Relaxed structures: F-43m BN(110) on Fm-3m GeTe(110)

8 cells of BN(110) on 3 of GeTe(110), with [001] along [1-1-2]; the film is strained by +0.8% and +0.8% in the plane and +0.0% along its normal. The learned potential PET-MAD placed the film on the substrate, for up to three pairs of terminations. DFT then relaxed up to 6 Å on each side of the interface, with the rest of the substrate held and the rest of the film rigid, and the same atoms of each slab alone.

The strained slab of F-43m BN(110) alone (88 B and 88 N atoms), relaxed in r2SCAN+rVV10:
176
Lattice="4.2036 5.9447 0 -8.4071 5.9447 0 0 0 25.92" pbc="T T F"
N -1.45 2.014 6.604
N -3.557 3.502 6.606
N -5.661 4.986 6.604
N 0.649 4.984 6.608
N -7.757 6.47 6.601
N -1.452 6.472 6.608
N -3.555 7.955 6.605
N -5.653 9.444 6.607
B -0.018 1.808 6.809
B -2.125 3.295 6.811
B -4.228 4.785 6.814
B 2.082 4.781 6.815
B -6.324 6.272 6.807
B -0.019 6.268 6.817
B -2.122 7.755 6.816
B -4.221 9.24 6.81
N 0.625 2.721 7.83
N -1.478 4.205 7.83
B 0.082 4.183 7.811
N -3.579 5.694 7.834
B -2.021 5.668 7.81
N 2.727 5.694 7.832
N -5.683 7.179 7.832
B -4.122 7.156 7.81
N 0.626 7.179 7.837
B 2.186 7.157 7.808
B -6.223 8.642 7.809
B 0.082 8.641 7.807
N -1.477 8.67 7.835
B -2.022 10.131 7.81
N -3.583 10.155 7.832
B -4.121 11.619 7.808
N -1.492 1.96 9.147
N -3.591 3.443 9.144
N -5.692 4.932 9.147
N 0.614 4.93 9.146
N -7.796 6.421 9.146
N -1.49 6.418 9.146
N -3.589 7.904 9.147
N -5.693 9.392 9.146
B 0.081 1.959 9.153
B -2.017 3.443 9.153
B -4.119 4.927 9.153
B 2.187 4.929 9.152
B -6.221 6.414 9.154
B 0.083 6.411 9.156
B -2.016 7.9 9.154
B -4.119 9.386 9.153
N 0.614 2.706 10.411
N -1.488 4.192 10.411
B 0.088 4.192 10.411
N -3.59 5.678 10.411
B -2.014 5.678 10.411
N 2.716 5.678 10.411
N -5.692 7.165 10.411
B -4.115 7.164 10.411
N 0.614 7.165 10.411
B 2.19 7.164 10.411
B -6.217 8.651 10.411
N -1.488 8.651 10.411
B 0.088 8.651 10.411
N -3.59 10.137 10.411
B -2.014 10.137 10.411
B -4.115 11.623 10.411
N -1.488 1.963 11.688
B 0.088 1.963 11.688
N -3.59 3.449 11.688
B -2.014 3.449 11.688
N -5.692 4.935 11.688
B -4.115 4.935 11.688
N 0.614 4.935 11.688
B 2.19 4.935 11.688
N -7.793 6.421 11.688
B -6.217 6.421 11.688
N -1.488 6.421 11.688
B 0.088 6.421 11.688
N -3.59 7.908 11.688
B -2.013 7.908 11.688
N -5.692 9.394 11.688
B -4.115 9.394 11.688
N 0.614 2.706 12.964
N -1.488 4.192 12.964
B 0.088 4.192 12.964
N -3.59 5.678 12.964
B -2.014 5.678 12.964
N 2.716 5.678 12.964
N -5.692 7.165 12.964
B -4.115 7.164 12.964
N 0.614 7.165 12.964
B 2.19 7.164 12.964
B -6.217 8.651 12.964
N -1.488 8.651 12.964
B 0.088 8.651 12.964
N -3.59 10.137 12.964
B -2.014 10.137 12.964
B -4.115 11.623 12.964
N -1.488 1.963 14.24
B 0.088 1.963 14.24
N -3.59 3.449 14.24
B -2.014 3.449 14.24
N -5.692 4.935 14.24
B -4.115 4.935 14.24
N 0.614 4.935 14.24
B 2.19 4.935 14.24
N -7.793 6.421 14.24
B -6.217 6.421 14.24
N -1.488 6.421 14.24
B 0.088 6.421 14.24
N -3.59 7.908 14.24
B -2.013 7.908 14.24
N -5.692 9.394 14.24
B -4.115 9.394 14.24
N 0.614 2.706 15.516
N -1.488 4.192 15.516
B 0.088 4.192 15.516
N -3.59 5.678 15.516
B -2.014 5.678 15.516
N 2.716 5.678 15.516
N -5.692 7.165 15.516
B -4.115 7.164 15.516
N 0.614 7.165 15.516
B 2.19 7.164 15.516
B -6.217 8.651 15.516
N -1.488 8.651 15.516
B 0.088 8.651 15.516
N -3.59 10.137 15.516
B -2.014 10.137 15.516
B -4.115 11.623 15.516
N -1.489 1.962 16.781
B 0.086 1.959 16.765
N -3.591 3.448 16.781
B -2.016 3.445 16.765
N -5.693 4.934 16.781
B -4.118 4.932 16.765
N 0.612 4.934 16.781
B 2.188 4.932 16.765
N -7.795 6.421 16.781
B -6.22 6.418 16.765
N -1.489 6.421 16.781
B 0.086 6.418 16.765
N -3.591 7.907 16.781
B -2.016 7.904 16.765
N -5.693 9.393 16.781
B -4.118 9.39 16.765
N 0.626 2.725 18.09
N -1.476 4.212 18.09
B 0.085 4.189 18.107
N -3.578 5.698 18.09
B -2.017 5.675 18.107
N 2.728 5.698 18.09
N -5.679 7.184 18.09
B -4.119 7.161 18.107
N 0.626 7.184 18.09
B 2.186 7.161 18.107
B -6.221 8.647 18.107
B 0.085 8.647 18.107
N -1.476 8.67 18.09
B -2.017 10.133 18.107
N -3.577 10.156 18.09
B -4.119 11.62 18.107
B -0.024 1.808 19.101
B -2.126 3.294 19.101
B -4.227 4.78 19.101
B 2.078 4.78 19.101
B -6.329 6.266 19.101
B -0.024 6.266 19.101
B -2.126 7.753 19.101
B -4.227 9.239 19.101
N -1.452 2.016 19.317
N -3.554 3.502 19.317
N -5.656 4.988 19.317
N 0.65 4.988 19.317
N -7.758 6.474 19.317
N -1.452 6.474 19.317
N -3.554 7.96 19.317
N -5.656 9.447 19.317
